Relaxed structures: P-4m2 InGaP2(100) [zincblende (110)] on Fm-3m Na2Se(110)

3 cells of InGaP2(100) on 2 of Na2Se(110), with [011] along [001]; the film is strained by −2.4% and −3.7% in the plane and +2.4% along its normal. The learned potential PET-MAD placed the film on the substrate, for up to three pairs of terminations. DFT then relaxed up to 6 Å on each side of the interface, with the rest of the substrate held and the rest of the film rigid, and the same atoms of each slab alone.

The interface (18 Ga, 18 In, 32 Na, 36 P and 16 Se atoms), relaxed in r2SCAN+rVV10:
120
Lattice="0 6.7356 0 -9.5255 0 0 0 0 56" pbc="T T F"
Na -9.521 1.824 7.112
Na -4.758 1.824 7.112
Se -7.139 3.365 7.119
Se -2.377 3.365 7.119
Na -9.521 4.904 7.119
Na -4.758 4.904 7.119
Se -4.764 0.001 9.358
Se -0.001 0.001 9.358
Na -7.144 1.697 9.447
Na -2.382 1.697 9.447
Na -7.146 5.037 9.443
Na -2.384 5.037 9.443
Na -4.763 1.684 11.809
Na 0 1.684 11.809
Se -7.144 3.368 11.809
Se -2.381 3.368 11.809
Na -4.763 5.052 11.809
Na 0 5.052 11.809
Se -4.763 0 14.19
Se 0 0 14.19
Na -7.144 1.684 14.19
Na -2.381 1.684 14.19
Na -7.144 5.052 14.19
Na -2.381 5.052 14.19
Na -4.763 1.684 16.571
Na 0 1.684 16.571
Se -7.144 3.368 16.571
Se -2.381 3.368 16.571
Na -4.763 5.052 16.571
Na 0 5.052 16.571
Se -4.763 0 18.953
Se 0 0 18.953
Na -7.144 1.684 18.953
Na -2.381 1.684 18.953
Na -7.144 5.052 18.953
Na -2.381 5.052 18.953
Na -4.728 1.872 21.185
Se -2.357 3.372 21.27
Na -9.505 4.941 21.318
Na -4.819 5.123 21.306
Na -0.077 1.604 21.366
Se -7.158 3.356 21.428
Se -4.575 0.379 23.438
Na -2.594 5.173 23.407
Na -7.301 1.452 23.687
Se -0.105 6.373 23.752
Na -2.129 1.906 23.987
Na -6.985 5.087 23.995
P -0.146 2.72 25.997
P -3.284 4.621 26.063
In -0.783 5.147 26.127
In -4.223 0.176 26.16
P -6.678 0.177 26.262
In -7.355 2.483 26.747
P -3.173 1.616 28.038
Ga -0.824 1.754 28.116
Ga -3.885 3.843 28.178
P -0.03 6.281 28.226
P -6.25 3.994 28.307
Ga -7.235 6.135 28.365
In -3.942 0.531 30.195
P -0.158 2.655 30.234
In -0.847 5.047 30.249
P -6.438 0.4 30.321
In -7.197 2.761 30.301
P -3.315 4.848 30.255
Ga -0.828 1.642 32.3
P -3.161 1.709 32.3
Ga -4.003 3.887 32.3
P -6.336 3.954 32.3
Ga -7.179 6.133 32.3
P -9.512 6.199 32.3
P -6.482 0.394 34.339
In -4.003 0.531 34.341
P -0.132 2.64 34.339
In -7.178 2.777 34.341
P -3.307 4.885 34.339
In -0.828 5.022 34.341
Ga -0.828 1.642 36.38
P -3.161 1.709 36.38
Ga -4.003 3.887 36.38
P -6.336 3.954 36.38
Ga -7.179 6.133 36.38
P -9.512 6.199 36.38
P -6.482 0.394 38.419
In -4.003 0.531 38.42
P -0.132 2.64 38.419
In -7.178 2.777 38.42
P -3.307 4.885 38.419
In -0.828 5.022 38.42
Ga -0.828 1.642 40.459
P -3.161 1.709 40.46
Ga -4.003 3.887 40.459
P -6.336 3.954 40.46
Ga -7.179 6.133 40.459
P -9.512 6.199 40.46
P -6.482 0.394 42.499
In -4.003 0.531 42.5
P -0.132 2.64 42.499
In -7.178 2.777 42.5
P -3.307 4.885 42.499
In -0.828 5.022 42.5
Ga -0.841 1.627 44.496
Ga -4.016 3.872 44.496
Ga -7.191 6.118 44.496
P -3.181 1.686 44.571
P -6.356 3.932 44.571
P -0.006 6.177 44.571
P -6.472 0.4 46.506
P -0.121 2.645 46.506
P -3.297 4.89 46.506
In -3.987 0.544 46.708
In -7.162 2.79 46.708
In -0.812 5.035 46.708
Ga -1.039 1.347 48.195
Ga -4.214 3.593 48.195
Ga -7.39 5.838 48.195
P -3.235 1.611 48.918
P -6.41 3.856 48.918
P -0.06 6.101 48.918

The strained slab of P-4m2 InGaP2(100) [zincblende (110)] alone (18 Ga, 18 In and 36 P atoms), relaxed in r2SCAN+rVV10:
72
Lattice="0 6.7356 0 -9.5255 0 0 0 0 36" pbc="T T F"
P -6.628 0.193 6.535
P -0.277 2.439 6.536
P -3.453 4.684 6.536
In -4.233 0.212 7.088
In -7.408 2.457 7.087
In -1.058 4.702 7.088
Ga -0.83 1.655 8.707
Ga -4.005 3.9 8.707
Ga -7.18 6.145 8.707
P -3.176 1.704 8.762
P -6.351 3.95 8.761
P -0.001 6.195 8.761
P -6.503 0.371 10.793
In -4.016 0.519 10.821
P -0.152 2.616 10.793
In -7.191 2.764 10.82
P -3.327 4.861 10.793
In -0.841 5.009 10.82
Ga -0.838 1.644 12.845
P -3.17 1.71 12.845
Ga -4.013 3.889 12.845
P -6.346 3.955 12.845
Ga -7.188 6.134 12.845
P -9.521 6.201 12.845
P -6.491 0.396 14.884
In -4.012 0.533 14.885
P -0.141 2.641 14.884
In -7.188 2.778 14.885
P -3.316 4.886 14.884
In -0.837 5.024 14.885
Ga -0.838 1.644 16.924
P -3.17 1.71 16.925
Ga -4.013 3.889 16.924
P -6.346 3.955 16.925
Ga -7.188 6.134 16.924
P -9.521 6.201 16.925
P -6.491 0.396 18.964
In -4.012 0.533 18.965
P -0.141 2.641 18.964
In -7.188 2.778 18.965
P -3.316 4.886 18.964
In -0.837 5.024 18.965
Ga -0.838 1.644 21.004
P -3.17 1.71 21.004
Ga -4.013 3.889 21.004
P -6.346 3.955 21.004
Ga -7.188 6.134 21.004
P -9.521 6.201 21.004
P -6.491 0.396 23.043
In -4.012 0.533 23.044
P -0.141 2.641 23.043
In -7.188 2.778 23.044
P -3.316 4.886 23.043
In -0.837 5.024 23.044
Ga -0.85 1.629 25.041
Ga -4.026 3.874 25.041
Ga -7.201 6.119 25.041
P -3.19 1.688 25.116
P -6.365 3.933 25.116
P -0.015 6.178 25.116
P -6.481 0.401 27.05
P -0.131 2.646 27.05
P -3.306 4.891 27.05
In -3.996 0.546 27.253
In -7.171 2.791 27.253
In -0.821 5.036 27.253
Ga -1.048 1.349 28.739
Ga -4.224 3.594 28.739
Ga -7.399 5.839 28.739
P -3.244 1.613 29.462
P -6.42 3.858 29.462
P -0.069 6.103 29.462

The interface (18 Ga, 18 In, 32 Na, 36 P and 16 Se atoms), relaxed in r2SCAN+rVV10:
120
Lattice="0 6.7356 0 -9.5255 0 0 0 0 56" pbc="T T F"
Na -9.521 1.824 7.066
Na -4.758 1.824 7.066
Se -7.139 3.365 7.073
Se -2.377 3.365 7.073
Na -9.521 4.904 7.073
Na -4.758 4.904 7.073
Se -4.764 0.001 9.313
Se -0.001 0.001 9.313
Na -7.144 1.697 9.402
Na -2.382 1.697 9.402
Na -7.146 5.037 9.398
Na -2.384 5.037 9.398
Na -4.763 1.684 11.763
Na 0 1.684 11.763
Se -7.144 3.368 11.763
Se -2.381 3.368 11.763
Na -4.763 5.052 11.763
Na 0 5.052 11.763
Se -4.763 0 14.145
Se 0 0 14.145
Na -7.144 1.684 14.145
Na -2.381 1.684 14.145
Na -7.144 5.052 14.145
Na -2.381 5.052 14.145
Na -4.763 1.684 16.526
Na 0 1.684 16.526
Se -7.144 3.368 16.526
Se -2.381 3.368 16.526
Na -4.763 5.052 16.526
Na 0 5.052 16.526
Se -4.763 0 18.907
Se 0 0 18.907
Na -7.144 1.684 18.907
Na -2.381 1.684 18.907
Na -7.144 5.052 18.907
Na -2.381 5.052 18.907
Na -4.812 1.648 21.243
Na -4.764 4.965 21.183
Na -9.483 1.756 21.288
Se -7.166 3.371 21.281
Na -0.011 5.075 21.333
Se -2.356 3.347 21.373
Se -4.835 6.592 23.399
Na -2.516 1.445 23.581
Na -7.155 5.135 23.558
Se -9.368 0.263 23.767
Na -6.935 1.739 23.783
Na -2.541 5.044 23.772
P -8.48 4.325 26.044
P -5.311 2.328 26.084
Ga -9.464 6.479 26.228
P -2.289 6.617 26.185
Ga -6.309 4.27 26.843
Ga -3.183 1.887 26.867
P -8.647 0.879 28.236
In -6.176 1.175 28.228
In -9.246 3.298 28.231
In -2.96 5.586 28.362
P -2.217 3.212 28.48
P -5.438 5.544 28.534
P -2.105 0.025 30.411
P -5.326 2.268 30.366
P -8.508 4.482 30.36
Ga -9.284 6.699 30.364
Ga -2.982 2.19 30.468
Ga -6.18 4.445 30.478
P -8.616 0.959 32.451
In -6.137 1.096 32.452
P -2.265 3.204 32.451
In -9.312 3.341 32.452
P -5.441 5.449 32.451
In -2.962 5.586 32.452
P -2.12 0.028 34.492
Ga -2.962 2.207 34.491
P -5.295 2.273 34.492
P -8.47 4.518 34.492
Ga -6.137 4.452 34.491
Ga -9.313 6.697 34.491
P -8.616 0.959 36.531
In -6.137 1.096 36.532
P -2.265 3.204 36.531
In -9.312 3.341 36.532
P -5.441 5.449 36.531
In -2.962 5.586 36.532
P -2.12 0.028 38.572
Ga -2.962 2.207 38.571
P -5.295 2.273 38.572
P -8.47 4.518 38.572
Ga -6.137 4.452 38.571
Ga -9.313 6.697 38.571
P -8.616 0.959 40.611
In -6.137 1.096 40.612
P -2.265 3.204 40.611
In -9.312 3.341 40.612
P -5.441 5.449 40.611
In -2.962 5.586 40.612
P -2.12 0.028 42.651
Ga -2.962 2.207 42.651
P -5.295 2.273 42.651
P -8.47 4.518 42.651
Ga -6.137 4.452 42.651
Ga -9.313 6.697 42.651
P -8.627 0.934 44.699
In -6.141 1.081 44.665
P -2.276 3.179 44.699
In -9.317 3.326 44.665
P -5.452 5.424 44.699
In -2.966 5.571 44.665
P -2.126 0.015 46.727
P -5.301 2.26 46.727
P -8.477 4.505 46.727
Ga -2.96 2.203 46.779
Ga -6.135 4.448 46.779
Ga -9.31 6.693 46.779
In -6.363 0.767 48.389
In -0.013 3.012 48.389
In -3.188 5.257 48.389
P -8.751 0.756 48.958
P -2.401 3.002 48.958
P -5.576 5.247 48.958

The strained slab of P-4m2 InGaP2(100) [zincblende (110)] alone (18 Ga, 18 In and 36 P atoms), relaxed in r2SCAN+rVV10:
72
Lattice="0 6.7356 0 -9.5255 0 0 0 0 36" pbc="T T F"
P -5.373 2.176 6.523
P -8.548 4.421 6.522
P -2.197 6.666 6.523
Ga -3.184 1.902 7.267
Ga -6.36 4.147 7.267
Ga -0.009 6.392 7.268
In -6.122 1.115 8.73
In -9.298 3.36 8.729
In -2.947 5.606 8.73
P -8.607 0.969 8.947
P -2.257 3.214 8.947
P -5.432 5.459 8.947
P -2.146 0.003 10.871
P -5.321 2.248 10.872
P -8.496 4.493 10.871
Ga -2.979 2.192 10.957
Ga -6.154 4.438 10.957
Ga -9.329 6.682 10.957
P -8.619 0.956 12.955
In -6.141 1.093 12.956
P -2.269 3.201 12.955
In -9.316 3.339 12.956
P -5.444 5.447 12.955
In -2.965 5.584 12.956
P -2.123 0.025 14.996
Ga -2.966 2.204 14.995
P -5.299 2.271 14.996
Ga -6.141 4.449 14.995
P -8.474 4.516 14.996
Ga -9.316 6.695 14.995
P -8.619 0.956 17.035
In -6.141 1.093 17.036
P -2.269 3.201 17.035
In -9.316 3.339 17.036
P -5.444 5.447 17.035
In -2.965 5.584 17.036
P -2.123 0.025 19.075
Ga -2.966 2.204 19.075
P -5.299 2.271 19.075
Ga -6.141 4.449 19.075
P -8.474 4.516 19.075
Ga -9.316 6.695 19.075
P -8.619 0.956 21.114
In -6.141 1.093 21.115
P -2.269 3.201 21.114
In -9.316 3.339 21.115
P -5.444 5.447 21.114
In -2.965 5.584 21.115
P -2.123 0.025 23.155
Ga -2.966 2.204 23.154
P -5.299 2.271 23.155
Ga -6.141 4.449 23.154
P -8.474 4.516 23.155
Ga -9.316 6.695 23.154
P -8.63 0.931 25.203
In -6.145 1.078 25.169
P -2.28 3.176 25.203
In -9.32 3.323 25.169
P -5.455 5.421 25.203
In -2.97 5.568 25.169
P -2.13 0.012 27.231
P -5.305 2.257 27.231
P -8.48 4.503 27.231
Ga -2.963 2.2 27.283
Ga -6.139 4.446 27.283
Ga -9.314 6.691 27.283
In -6.367 0.764 28.893
In -0.017 3.009 28.893
In -3.192 5.255 28.893
P -8.755 0.754 29.461
P -2.405 2.999 29.461
P -5.58 5.244 29.461
